Relaxed point defects in Ba4HfO6 (R-3c)

Each is one defect in a periodic cell, named by the atoms that it adds and removes. Nearby atoms may have rearranged, and its site needn't be the most stable one. Unless it was free, the lattice is the bulk crystal's, which may come from another functional.

O in place of one Ba atom (Ba23Hf6O37, charge -1, atomic moments summing to 0.9 μB), loosely relaxed in r2SCAN:
66
Lattice="5.1949 8.9979 0 10.3899 0 0 0 0 -12.9105" pbc="T T T"
Hf 10.408 0.147 -12.823
O 9.429 4.615 -11.959
O 9.683 7.573 -11.959
O 12.147 5.882 -11.935
O 1.805 0.374 -11.766
O 9.264 1.422 -11.753
Ba 5.137 2.993 -11.827
Ba 7.121 6.169 -11.791
Ba 12.24 8.804 -11.765
Ba 11.835 3.057 -11.748
O 4.427 7.267 -11.644
O 5.283 7.959 -10.753
Hf 10.405 6.034 -10.703
O 6.204 1.616 -9.851
O 5.851 4.562 -9.858
O 3.465 2.812 -9.817
Ba 8.644 3.036 -9.668
Ba 3.492 0.001 -9.649
O 11.11 4.461 -9.484
Ba 13.747 5.851 -9.525
O 8.694 6.187 -9.511
O 11.392 7.406 -9.478
Hf 5.201 2.979 -8.622
Ba 7.095 0.236 -7.569
O 9.71 1.627 -7.612
Ba 1.85 2.714 -7.561
Ba 6.608 6.033 -7.629
O 14.483 7.582 -7.59
O 6.944 8.766 -7.604
Ba 10.355 6.002 -7.488
O 4.494 1.415 -7.389
O 6.909 3.171 -7.4
O 4.185 4.379 -7.37
Hf 5.19 8.99 -6.608
O 11.408 4.62 -5.499
O 8.679 5.791 -5.481
O 11.061 7.573 -5.489
Ba 5.201 2.989 -5.401
Ba 8.971 2.964 -5.371
Ba 13.726 6.265 -5.36
Ba 8.473 8.738 -5.369
O 8.672 0.206 -5.186
O 1.036 1.381 -5.199
O 5.875 7.387 -5.212
Hf 10.39 5.996 -4.275
O 4.168 1.616 -3.379
O 6.891 2.814 -3.374
O 4.512 4.578 -3.38
Ba 7.074 5.732 -3.251
Ba 5.213 8.961 -3.256
Ba 6.653 0.001 -3.231
Ba 1.872 3.237 -3.241
O 9.719 4.42 -3.031
O 12.114 6.206 -3.047
O 9.352 7.366 -3.023
Hf 5.182 2.993 -2.148
O 11.048 1.581 -1.2
O 13.895 8.792 -1.18
Ba 3.315 0.227 -1.089
Ba 8.493 2.757 -1.081
Ba 3.788 6.021 -1.134
O 6.164 7.609 -1.084
Ba 10.436 6.003 -1.032
O 5.849 1.417 -0.919
O 3.466 3.223 -0.942
O 6.218 4.369 -0.914

O in place of one Ba atom (Ba23Hf6O37, charge -3, atomic moments summing to 0.9 μB), loosely relaxed in r2SCAN:
66
Lattice="5.1949 8.9979 0 10.3899 0 0 0 0 -12.9105" pbc="T T T"
Hf 10.361 0.059 -12.812
O 9.707 7.664 -12.067
O 9.349 4.677 -12.017
O 12.094 5.885 -12.011
Ba 5.135 3.079 -11.88
O 1.72 0.315 -11.795
O 9.273 1.448 -11.831
Ba 11.751 3.041 -11.813
Ba 7.03 6.329 -11.834
O 4.518 7.415 -11.787
Ba 12.251 8.818 -11.818
Hf 10.359 6.08 -10.773
O 6.083 1.634 -9.926
O 3.388 2.86 -9.898
O 5.833 4.581 -9.851
Ba 3.439 0.057 -9.736
Ba 8.547 3.076 -9.726
Ba 13.771 6.003 -9.712
O 8.641 6.405 -9.675
O 11.025 4.513 -9.572
O 11.417 7.431 -9.572
Hf 5.059 2.997 -8.682
O 9.677 1.539 -7.739
O 14.421 7.59 -7.655
O 6.914 8.717 -7.656
Ba 7.05 0.256 -7.621
Ba 1.702 2.809 -7.628
Ba 6.607 6.015 -7.622
O 8.576 4.32 -7.522
Ba 10.269 6.112 -7.547
O 4.375 1.453 -7.445
O 6.763 2.991 -7.383
O 4.115 4.397 -7.436
Hf 15.536 8.98 -6.677
O 11.36 4.713 -5.542
O 11.07 7.672 -5.516
Ba 5.084 3.025 -5.428
Ba 8.945 2.99 -5.408
O 8.644 6.094 -5.375
Ba 13.682 6.321 -5.411
Ba 8.419 8.803 -5.414
O 8.642 0.223 -5.27
O 1.007 1.438 -5.311
O 5.805 7.427 -5.221
Hf 10.363 6.103 -4.307
O 4.102 1.7 -3.393
O 6.833 2.865 -3.429
O 4.484 4.641 -3.417
Ba 10.358 0.087 -3.291
Ba 12.213 3.313 -3.251
Ba 7.035 5.847 -3.258
Ba 6.626 0.062 -3.246
O 9.686 4.501 -3.084
O 12.114 6.271 -3.072
O 9.424 7.5 -2.994
Hf 5.157 3.075 -2.186
O 11.022 1.68 -1.284
O 6.216 7.69 -1.293
O 13.837 8.845 -1.288
Ba 3.274 0.302 -1.109
Ba 8.496 2.792 -1.115
Ba 10.399 6.04 -1.079
Ba 3.732 6.112 -1.116
O 5.85 1.511 -0.953
O 3.441 3.286 -0.964
O 6.183 4.452 -0.956

O in place of one Ba atom (Ba23Hf6O37, charge +1, atomic moments summing to 0.9 μB), loosely relaxed in r2SCAN:
66
Lattice="5.1949 8.9979 0 10.3899 0 0 0 0 -12.9105" pbc="T T T"
Hf 10.446 0.148 -12.844
O 9.396 4.654 -11.989
Ba 5.165 2.927 -11.86
O 12.167 5.858 -11.937
O 9.712 7.595 -11.948
O 1.773 0.296 -11.78
O 9.344 1.494 -11.785
Ba 11.821 3.013 -11.776
Ba 7.09 6.212 -11.757
Ba 12.251 8.794 -11.714
O 4.513 7.749 -10.914
Hf 10.377 6.039 -10.721
O 5.814 4.585 -9.919
O 6.237 1.645 -9.835
O 3.474 2.81 -9.831
Ba 3.465 0.02 -9.68
Ba 8.666 3.044 -9.67
Ba 13.633 5.635 -9.676
O 5.222 8.046 -9.685
O 11.097 4.427 -9.526
O 8.684 6.186 -9.535
O 11.411 7.349 -9.449
Hf 5.23 3.012 -8.645
O 14.77 7.874 -8.505
Ba 7.01 0.244 -7.615
O 9.794 1.716 -7.587
Ba 1.908 2.758 -7.577
Ba 6.666 6.031 -7.649
O 7.021 8.822 -7.568
Ba 10.32 5.944 -7.502
O 4.542 1.476 -7.378
O 6.922 3.23 -7.429
O 4.195 4.476 -7.408
Hf 0.113 0.127 -6.541
O 8.679 0.012 -5.455
O 11.391 4.572 -5.486
O 8.66 5.755 -5.458
O 11.038 7.539 -5.529
Ba 8.929 2.991 -5.381
Ba 5.212 3.075 -5.416
O 5.753 7.348 -5.408
Ba 8.55 8.748 -5.372
Ba 13.664 6.217 -5.339
O 0.962 1.289 -5.132
Hf 10.38 5.97 -4.276
O 4.185 1.621 -3.444
O 6.906 2.795 -3.398
O 4.513 4.611 -3.368
Ba 1.834 3.163 -3.229
Ba 7.088 5.717 -3.206
Ba 15.442 8.799 -3.24
Ba 11.769 8.981 -3.242
O 12.138 6.207 -3.089
O 9.711 4.429 -3.009
O 9.377 7.379 -3.046
Hf 5.174 2.977 -2.175
O 11.002 1.486 -1.322
Ba 3.321 0.221 -1.072
Ba 8.489 2.796 -1.071
Ba 3.753 5.941 -1.111
O 6.09 7.542 -1.062
O 5.854 1.385 -0.989
O 3.456 3.151 -0.97
Ba 10.466 6.036 -1.035
O 13.876 8.627 -1.003
O 6.199 4.341 -0.925

O in place of one Hf atom (Ba24Hf5O37, charge -2, atomic moments summing to 1.8 μB), loosely relaxed in r2SCAN:
66
Lattice="5.1949 8.9979 0 10.3899 0 0 0 0 -12.9105" pbc="T T T"
O 9.799 0.956 -12.452
O 9.347 4.588 -12.052
O 9.753 7.542 -12.06
O 12.075 5.74 -12.043
Ba 7.031 6.402 -11.977
Ba 12.319 8.597 -11.988
Ba 11.894 2.951 -11.906
Ba 5.285 2.987 -11.77
O 8.952 1.572 -11.523
O 2.085 0.355 -11.406
O 4.511 6.987 -11.37
Hf 10.374 5.952 -10.84
Ba 5.233 8.936 -9.899
O 3.546 2.848 -9.766
O 6.236 1.588 -9.749
O 5.983 4.494 -9.713
O 11.046 4.363 -9.595
Ba 3.292 5.68 -9.611
O 8.69 6.184 -9.578
O 11.433 7.337 -9.61
Ba 9.051 8.972 -9.617
Ba 8.485 3.349 -9.549
Hf 5.216 2.98 -8.54
O 9.709 1.556 -7.713
O 14.586 7.605 -7.685
O 6.896 8.791 -7.701
Ba 7.136 0.22 -7.568
Ba 1.858 2.69 -7.577
Ba 6.622 6.039 -7.552
Ba 10.42 5.998 -7.602
O 4.506 1.394 -7.308
O 6.937 3.149 -7.278
O 4.215 4.37 -7.288
Hf 0.002 0 -6.429
O 8.683 5.848 -5.652
O 11.386 4.563 -5.641
O 11.136 7.541 -5.633
Ba 8.965 2.956 -5.365
Ba 8.463 8.738 -5.354
Ba 5.195 2.966 -5.332
Ba 13.746 6.275 -5.335
O 8.697 0.197 -5.221
O 1.027 1.37 -5.212
O 5.871 7.441 -5.192
Hf 10.388 5.989 -4.393
O 6.893 2.766 -3.359
O 4.511 4.554 -3.355
O 4.132 1.61 -3.333
Ba 1.917 3.298 -3.321
Ba 7.066 5.725 -3.32
Ba 11.773 8.988 -3.317
O 9.623 4.457 -3.187
O 12.086 6.062 -3.199
O 9.477 7.398 -3.186
Ba 10.37 0 -2.889
Hf 5.175 2.981 -2.099
O 6.593 7.428 -1.523
O 13.463 8.471 -1.499
O 11.104 2.066 -1.439
Ba 8.49 2.782 -1.162
Ba 10.427 5.969 -1.173
Ba 3.231 0.257 -0.997
O 5.877 1.422 -0.893
O 6.242 4.344 -0.906
Ba 3.891 6.031 -0.936
O 3.532 3.214 -0.846

O in place of one Hf atom (Ba24Hf5O37, charge -4), loosely relaxed in r2SCAN:
66
Lattice="5.1949 8.9979 0 10.3899 0 0 0 0 -12.9105" pbc="T T T"
Ba 12.434 8.535 -12.169
O 9.354 4.652 -12.096
O 12.106 5.696 -12.081
O 9.819 7.554 -12.099
Ba 11.851 2.894 -11.98
Ba 7.066 6.381 -11.959
O 9.488 1.457 -11.946
Ba 5.404 2.866 -11.71
O 2.115 0.373 -11.397
O 4.561 6.938 -11.409
O 8.211 1.651 -11.164
Hf 10.416 5.963 -10.879
Ba 15.559 8.985 -10.018
O 3.543 2.918 -9.735
O 5.996 4.474 -9.671
O 6.064 1.548 -9.571
O 11.034 4.373 -9.604
Ba 3.306 5.674 -9.636
O 8.716 6.231 -9.618
O 11.489 7.308 -9.632
Ba 9.02 8.974 -9.615
Ba 8.507 3.406 -9.434
Hf 5.17 2.999 -8.477
O 9.72 1.579 -7.687
O 14.554 7.63 -7.689
O 6.875 8.777 -7.714
Ba 7.147 0.22 -7.597
Ba 1.844 2.695 -7.585
Ba 10.418 6.02 -7.642
Ba 6.595 6.065 -7.56
O 4.387 1.468 -7.203
O 6.915 3.145 -7.211
O 4.197 4.444 -7.229
Hf 10.388 -0.001 -6.448
O 11.299 4.524 -5.715
O 8.653 5.888 -5.711
O 11.161 7.526 -5.686
Ba 8.942 2.931 -5.339
Ba 5.188 3.011 -5.285
Ba 13.745 6.289 -5.328
Ba 8.456 8.759 -5.344
O 8.701 0.205 -5.224
O 1.042 1.351 -5.232
O 5.853 7.417 -5.219
Hf 10.372 5.969 -4.451
O 6.912 2.726 -3.351
Ba 1.931 3.263 -3.366
Ba 11.797 8.978 -3.36
O 4.135 1.625 -3.325
O 4.565 4.561 -3.284
Ba 7.084 5.697 -3.323
O 12.055 5.981 -3.28
O 9.564 4.498 -3.228
O 9.509 7.404 -3.239
Ba 5.214 8.989 -2.824
Hf 5.22 2.939 -2.06
O 13.482 8.319 -1.63
O 11.086 2.1 -1.549
O 6.692 7.385 -1.506
Ba 10.442 5.969 -1.222
Ba 8.557 2.761 -1.07
Ba 3.252 0.251 -0.949
O 5.911 1.341 -0.933
O 6.27 4.305 -0.862
Ba 3.911 5.956 -0.942
O 3.601 3.137 -0.787

O in place of one Hf atom (Ba24Hf5O37, charge -6), loosely relaxed in r2SCAN:
66
Lattice="5.1949 8.9979 0 10.3899 0 0 0 0 -12.9105" pbc="T T T"
O 9.587 0.552 -12.696
O 9.67 4.683 -12.219
Ba 11.887 2.948 -12.054
O 9.864 7.543 -12.101
Ba 12.34 8.928 -12.062
Ba 7.32 6.25 -12.038
O 12.307 5.729 -11.931
Ba 5.324 3.047 -11.638
O 7.725 2.438 -11.517
O 2.224 0.485 -11.419
O 4.917 6.65 -11.232
Hf 10.551 5.986 -10.889
Ba 15.566 8.992 -10.403
O 8.753 6.181 -9.696
O 3.511 2.924 -9.632
O 11.069 4.375 -9.597
O 11.523 7.329 -9.578
Ba 8.975 8.939 -9.573
O 5.953 1.436 -9.521
Ba 8.482 3.358 -9.466
O 6.019 4.391 -9.494
Ba 3.36 5.686 -9.523
Hf 5.154 2.913 -8.408
O 9.701 1.504 -7.744
Ba 10.342 6.002 -7.661
O 14.542 7.588 -7.679
O 6.889 8.731 -7.694
Ba 7.143 0.171 -7.559
Ba 1.778 2.671 -7.608
Ba 6.569 6.069 -7.573
O 4.201 4.413 -7.152
O 4.313 1.434 -7.118
O 6.913 2.979 -7.149
Hf 5.182 8.974 -6.455
O 11.182 4.486 -5.79
O 8.582 5.876 -5.713
O 11.083 7.543 -5.728
O 1.011 1.367 -5.281
Ba 8.952 2.887 -5.299
Ba 13.799 6.296 -5.311
Ba 8.383 8.76 -5.299
O 8.676 0.183 -5.227
Ba 5.206 2.994 -5.246
O 5.857 7.399 -5.239
Hf 10.331 5.956 -4.479
Ba 1.956 3.258 -3.459
O 12.069 5.913 -3.483
Ba 6.541 0.01 -3.405
O 4.135 1.651 -3.313
O 6.933 2.734 -3.307
O 4.6 4.615 -3.318
Ba 7.083 5.756 -3.292
O 9.572 4.545 -3.219
O 9.52 7.413 -3.231
Ba 10.138 0.04 -2.23
Hf 5.234 3.022 -2.037
O 11.222 2.214 -1.598
O 6.68 7.438 -1.465
O 12.913 7.933 -1.541
Ba 10.796 6.112 -1.261
Ba 3.292 0.29 -0.986
O 5.774 1.407 -0.911
Ba 8.619 2.844 -0.916
O 6.305 4.374 -0.91
O 3.585 3.314 -0.825
Ba 3.995 6.022 -0.69

O in place of one Hf atom (Ba24Hf5O37, charge -1, atomic moments summing to 2.6 μB), loosely relaxed in r2SCAN:
66
Lattice="5.1949 8.9979 0 10.3899 0 0 0 0 -12.9105" pbc="T T T"
O 9.824 0.926 -12.428
O 9.354 4.59 -12.04
O 12.079 5.752 -12.042
O 9.743 7.551 -12.049
Ba 12.305 8.612 -11.973
Ba 11.881 2.964 -11.922
Ba 7.053 6.363 -11.943
Ba 5.276 2.984 -11.779
O 8.983 1.567 -11.509
O 2.062 0.316 -11.444
O 4.496 7 -11.376
Hf 10.382 5.96 -10.829
O 6.235 1.588 -9.761
O 3.539 2.834 -9.785
Ba 5.23 8.944 -9.847
O 5.97 4.51 -9.734
Ba 8.486 3.35 -9.551
O 11.057 4.376 -9.587
Ba 3.286 5.669 -9.607
O 8.693 6.189 -9.576
O 11.428 7.346 -9.601
Ba 9.046 8.98 -9.614
Hf 5.216 2.981 -8.555
O 9.71 1.554 -7.704
O 14.59 7.609 -7.687
O 6.895 8.792 -7.7
Ba 7.132 0.229 -7.558
Ba 1.863 2.702 -7.571
Ba 10.415 5.999 -7.59
Ba 6.62 6.029 -7.548
O 4.509 1.395 -7.325
O 6.928 3.153 -7.293
O 4.202 4.366 -7.307
Hf 0.008 0 -6.424
O 11.389 4.575 -5.629
O 8.679 5.841 -5.638
O 11.127 7.547 -5.623
Ba 8.963 2.965 -5.37
Ba 8.475 8.741 -5.358
Ba 5.192 2.97 -5.339
Ba 13.741 6.27 -5.338
O 8.708 0.192 -5.201
O 1.031 1.371 -5.214
O 5.879 7.438 -5.192
Hf 10.39 5.995 -4.386
O 6.896 2.772 -3.36
O 4.521 4.563 -3.357
O 4.136 1.619 -3.337
Ba 1.91 3.306 -3.315
Ba 7.085 5.712 -3.324
Ba 11.755 8.994 -3.32
O 9.634 4.454 -3.179
O 12.084 6.088 -3.18
O 9.451 7.397 -3.179
Ba 5.197 8.992 -2.937
Hf 5.176 2.988 -2.114
O 6.568 7.383 -1.492
O 13.479 8.506 -1.501
O 11.117 2.027 -1.444
Ba 8.508 2.771 -1.163
Ba 10.406 5.974 -1.164
Ba 3.244 0.246 -1.042
Ba 3.875 6.031 -0.97
O 5.862 1.413 -0.901
O 3.533 3.214 -0.855
O 6.251 4.345 -0.905

O in place of one Hf atom (Ba24Hf5O37, charge -3, atomic moments summing to 0.9 μB), loosely relaxed in r2SCAN:
66
Lattice="5.1949 8.9979 0 10.3899 0 0 0 0 -12.9105" pbc="T T T"
O 9.344 4.624 -12.078
O 12.089 5.715 -12.072
O 9.781 7.547 -12.082
Ba 12.343 8.525 -12.108
O 9.626 1.419 -12.024
Ba 11.896 2.94 -11.962
Ba 7.053 6.391 -11.961
Ba 5.379 2.925 -11.732
O 2.101 0.364 -11.416
O 4.551 6.947 -11.383
O 8.401 1.605 -11.262
Hf 10.392 5.947 -10.862
Ba 5.177 8.964 -9.97
O 3.545 2.885 -9.758
O 5.991 4.483 -9.675
O 6.132 1.566 -9.64
O 11.029 4.367 -9.6
Ba 3.293 5.675 -9.622
O 8.705 6.214 -9.598
O 11.46 7.314 -9.63
Ba 9.037 8.978 -9.629
Ba 8.491 3.399 -9.453
Hf 5.184 2.989 -8.501
O 9.706 1.565 -7.691
O 14.554 7.619 -7.679
O 6.872 8.779 -7.717
Ba 7.134 0.222 -7.582
Ba 1.836 2.697 -7.59
Ba 10.426 6.011 -7.625
Ba 6.595 6.056 -7.545
O 4.193 4.405 -7.253
O 4.427 1.43 -7.249
O 6.916 3.138 -7.235
Hf 15.579 8.996 -6.437
O 11.324 4.537 -5.682
O 8.665 5.874 -5.686
O 11.155 7.524 -5.661
Ba 8.949 2.943 -5.346
Ba 5.189 2.989 -5.304
Ba 13.749 6.28 -5.334
Ba 8.458 8.754 -5.342
O 8.699 0.206 -5.209
O 1.043 1.357 -5.236
O 5.86 7.426 -5.207
Hf 10.378 5.98 -4.427
Ba 1.93 3.273 -3.368
O 4.134 1.627 -3.324
O 6.906 2.737 -3.35
O 4.55 4.559 -3.306
Ba 7.076 5.704 -3.324
Ba 11.773 8.985 -3.345
O 9.58 4.484 -3.203
O 12.064 6.007 -3.247
O 9.492 7.403 -3.216
Ba 5.191 8.985 -2.835
Hf 5.209 2.958 -2.074
O 13.458 8.362 -1.57
O 11.094 2.073 -1.547
O 6.648 7.395 -1.504
Ba 10.428 5.973 -1.205
Ba 8.539 2.781 -1.099
Ba 3.253 0.245 -0.998
O 5.894 1.365 -0.914
O 6.263 4.325 -0.88
Ba 3.9 5.978 -0.929
O 3.583 3.161 -0.802

O in place of one Hf atom (Ba24Hf5O37, charge -5, atomic moments summing to 0.9 μB), loosely relaxed in r2SCAN:
66
Lattice="5.1949 8.9979 0 10.3899 0 0 0 0 -12.9105" pbc="T T T"
O 9.525 4.703 -12.193
Ba 11.754 2.879 -11.975
O 12.192 5.751 -12.044
Ba 7.145 6.196 -12.012
O 9.866 7.597 -12.05
Ba 12.443 8.852 -11.976
O 7.515 2.439 -11.796
Ba 5.138 2.946 -11.737
O 2.222 0.462 -11.413
O 9.423 1.48 -11.361
O 4.687 6.814 -11.414
Hf 10.493 5.989 -10.887
Ba 5.384 8.817 -9.993
Ba 8.513 3.261 -9.651
O 5.969 4.437 -9.654
O 8.726 6.192 -9.663
O 6.047 1.47 -9.576
O 3.51 2.882 -9.635
O 11.076 4.386 -9.619
Ba 3.336 5.655 -9.624
O 11.519 7.312 -9.567
Ba 9.06 8.936 -9.604
Hf 5.202 2.947 -8.479
O 9.759 1.502 -7.681
Ba 10.374 5.938 -7.656
O 14.593 7.577 -7.68
O 6.927 8.718 -7.654
Ba 7.161 0.178 -7.568
Ba 1.847 2.668 -7.574
Ba 6.632 5.984 -7.549
O 4.404 1.432 -7.177
O 6.959 3.08 -7.24
O 4.241 4.413 -7.213
Hf 5.214 8.949 -6.435
O 11.333 4.517 -5.697
O 8.66 5.802 -5.678
O 11.13 7.509 -5.718
Ba 8.986 2.909 -5.356
Ba 5.24 2.987 -5.297
Ba 13.766 6.239 -5.34
Ba 8.472 8.759 -5.331
O 8.707 0.165 -5.212
O 1.027 1.32 -5.204
O 5.872 7.371 -5.198
Hf 10.39 5.97 -4.443
O 4.098 1.644 -3.412
O 4.565 4.586 -3.378
O 6.927 2.72 -3.339
Ba 1.92 3.267 -3.323
Ba 7.099 5.671 -3.304
O 12.094 6.061 -3.292
O 9.498 7.402 -3.257
Ba 11.778 8.988 -3.311
O 9.642 4.506 -3.184
Ba 5.185 8.927 -2.844
Hf 5.173 2.964 -2.089
O 11.121 1.95 -1.54
O 6.673 7.353 -1.49
O 13.452 8.475 -1.485
Ba 10.541 6.117 -1.206
Ba 8.596 2.722 -1.102
O 5.707 1.321 -0.996
Ba 3.183 0.274 -0.95
O 3.493 3.241 -0.935
O 6.202 4.325 -0.93
Ba 3.898 6.045 -0.903

Ba in place of one O atom (Ba25Hf6O35, charge +2), relaxed in r2SCAN:
66
Lattice="5.1949 8.9979 0 10.3899 0 0 0 0 -12.9105" pbc="T T T"
Ba 11.708 3.32 -12.143
O 9.336 4.666 -12.051
O 11.96 5.939 -12.079
Ba 5.173 2.85 -11.94
Ba 6.93 5.969 -11.725
O 4.341 7.49 -11.723
O 9.558 7.671 -11.708
Ba 12.122 8.693 -11.727
O 9.859 1.388 -11.589
Ba 2.682 0.44 -11.549
Hf 10.325 5.939 -10.697
O 3.484 2.293 -9.878
O 5.71 4.483 -9.905
O 6.307 1.522 -9.83
O 11.182 4.344 -9.684
Ba 13.655 5.685 -9.667
Ba 8.572 3.125 -9.65
Ba 15.416 8.811 -9.585
O 11.422 7.254 -9.453
O 8.729 5.911 -9.386
Ba 9.2 8.625 -8.923
Hf 5.204 2.897 -8.682
O 9.712 1.548 -7.609
Ba 1.909 2.598 -7.605
O 4.054 4.276 -7.558
O 14.526 7.565 -7.559
O 6.884 8.797 -7.598
O 6.89 3.188 -7.484
Ba 10.539 5.703 -7.475
Ba 6.652 5.937 -7.541
Ba 7.152 0.249 -7.429
O 4.568 1.433 -7.241
Hf 5.212 8.965 -6.393
O 8.705 5.73 -5.558
O 11.075 7.517 -5.616
Ba 5.212 3.196 -5.468
Ba 8.969 2.991 -5.353
O 11.433 4.579 -5.392
Ba 13.683 6.26 -5.355
Ba 8.54 8.787 -5.388
O 5.894 7.375 -5.205
O 8.695 0.173 -5.133
O 0.999 1.336 -5.123
Hf 10.379 6.033 -4.297
O 4.19 1.771 -3.596
O 6.931 2.933 -3.448
O 4.52 4.732 -3.413
Ba 6.648 0.077 -3.329
Ba 12.21 3.315 -3.28
Ba 7.085 5.773 -3.296
O 9.306 7.479 -3.209
Ba 5.234 8.902 -3.234
O 9.672 4.528 -2.968
O 12.021 6.308 -3.01
Hf 5.207 3.133 -2.249
Ba 3.285 0.462 -1.692
O 13.782 8.892 -1.265
O 11.131 1.525 -1.198
Ba 8.472 2.857 -1.186
O 5.793 1.433 -1.121
O 3.471 3.319 -1.073
Ba 3.609 5.986 -1.126
Ba 10.163 6.303 -1.057
O 6.211 4.407 -0.992
O 6.404 7.778 -0.853
Hf 15.341 8.975 -0.093

Ba in place of one O atom (Ba25Hf6O35, charge +4), loosely relaxed in r2SCAN:
66
Lattice="5.1949 8.9979 0 10.3899 0 0 0 0 -12.9105" pbc="T T T"
Ba 11.685 3.287 -12.079
O 9.329 4.716 -12.078
O 11.987 5.952 -12.073
Ba 5.121 2.699 -11.875
Ba 6.883 5.865 -11.875
O 9.619 7.806 -11.779
O 9.622 1.416 -11.673
Ba 12.172 8.71 -11.733
O 4.619 7.544 -11.603
Ba 2.517 0.14 -11.46
Hf 10.326 5.996 -10.726
O 3.354 2.089 -10.01
O 5.717 4.401 -10
O 6.301 1.491 -9.736
Ba 8.522 3.23 -9.682
O 11.068 4.374 -9.696
Ba 13.705 5.774 -9.683
Ba 10.172 0.051 -9.524
O 8.636 6.133 -9.523
O 11.45 7.26 -9.482
Ba 9.384 8.731 -8.853
Hf 5.262 2.941 -8.621
O 6.874 8.814 -7.73
O 9.669 1.593 -7.559
Ba 1.93 2.624 -7.61
O 4.055 4.312 -7.623
Ba 6.661 6.006 -7.56
O 14.525 7.628 -7.635
O 6.881 3.27 -7.479
Ba 10.495 5.704 -7.499
Ba 7.177 0.279 -7.321
O 4.57 1.532 -7.186
Hf 5.238 8.976 -6.385
O 8.694 5.73 -5.58
O 11.08 7.519 -5.644
Ba 5.194 3.284 -5.418
O 11.433 4.577 -5.425
Ba 13.668 6.272 -5.367
Ba 8.566 8.812 -5.401
Ba 8.977 2.997 -5.317
O 5.917 7.355 -5.268
O 8.75 0.134 -5.115
O 1.036 1.307 -5.134
Hf 10.383 6.024 -4.322
O 4.193 1.764 -3.587
O 6.907 2.916 -3.411
Ba 6.678 0.057 -3.324
Ba 12.208 3.303 -3.264
O 4.494 4.706 -3.298
Ba 7.113 5.722 -3.328
O 9.283 7.476 -3.24
Ba 5.288 8.827 -3.236
O 9.668 4.535 -2.99
O 12.025 6.287 -3.039
Hf 5.205 3.073 -2.205
Ba 3.33 0.411 -1.678
O 13.789 8.743 -1.28
O 11.098 1.507 -1.193
Ba 8.506 2.862 -1.191
O 5.788 1.36 -1.087
Ba 3.579 5.929 -1.107
Ba 10.208 6.312 -1.083
O 3.461 3.159 -0.964
O 6.207 4.316 -0.89
O 6.483 7.825 -0.782
Hf 10.124 0.002 -0.12

Ba in place of one O atom (Ba25Hf6O35, charge -2), relaxed in r2SCAN:
66
Lattice="5.1949 8.9979 0 10.3899 0 0 0 0 -12.9105" pbc="T T T"
O 9.381 4.524 -11.983
O 11.961 5.885 -12.001
Ba 5.106 2.837 -11.932
Ba 11.785 3.227 -11.949
Ba 6.933 5.975 -11.752
O 9.158 1.247 -11.723
O 4.399 7.334 -11.735
O 9.351 7.362 -11.667
Ba 12.038 8.734 -11.714
Ba 2.647 0.385 -11.634
Hf 10.298 5.88 -10.659
O 3.54 2.585 -9.865
O 5.797 4.527 -9.862
O 6.274 1.555 -9.744
Ba 8.538 3.083 -9.668
Ba 13.693 5.776 -9.682
Ba 5.209 8.91 -9.713
O 11.174 4.334 -9.546
O 11.39 7.277 -9.463
O 8.724 5.862 -9.305
Ba 9.184 8.734 -9.035
Hf 5.195 2.977 -8.672
O 9.68 1.562 -7.663
Ba 1.901 2.635 -7.679
Ba 6.681 5.982 -7.567
O 14.535 7.61 -7.649
O 6.898 8.793 -7.57
Ba 7.139 0.265 -7.477
O 4.102 4.384 -7.499
O 6.929 3.227 -7.433
Ba 10.519 5.804 -7.447
O 4.546 1.486 -7.249
Hf 10.393 0.008 -6.455
Ba 5.231 3.202 -5.47
O 8.719 5.772 -5.496
O 11.134 7.531 -5.541
Ba 8.967 3.027 -5.378
O 11.461 4.598 -5.399
Ba 13.719 6.282 -5.373
Ba 8.515 8.77 -5.383
O 8.663 0.212 -5.207
O 0.957 1.423 -5.232
O 5.849 7.413 -5.204
Hf 10.419 6.021 -4.252
O 4.31 1.75 -3.604
O 6.987 2.981 -3.506
O 4.542 4.738 -3.447
Ba 6.682 0.058 -3.319
Ba 12.246 3.273 -3.296
Ba 0.012 0.006 -3.243
Ba 7.076 5.838 -3.243
O 9.396 7.46 -3.146
O 9.73 4.497 -2.967
O 12.07 6.258 -2.996
Hf 5.28 3.113 -2.263
Ba 3.258 0.421 -1.703
O 13.78 8.724 -1.338
O 6.005 1.537 -1.164
Ba 8.486 2.803 -1.072
O 3.521 3.258 -1.134
Ba 3.642 5.937 -1.115
O 11.071 1.513 -1.027
O 6.235 4.447 -1.028
Ba 10.217 6.203 -0.997
O 6.301 7.704 -1.05
Hf 15.279 8.905 -0.055
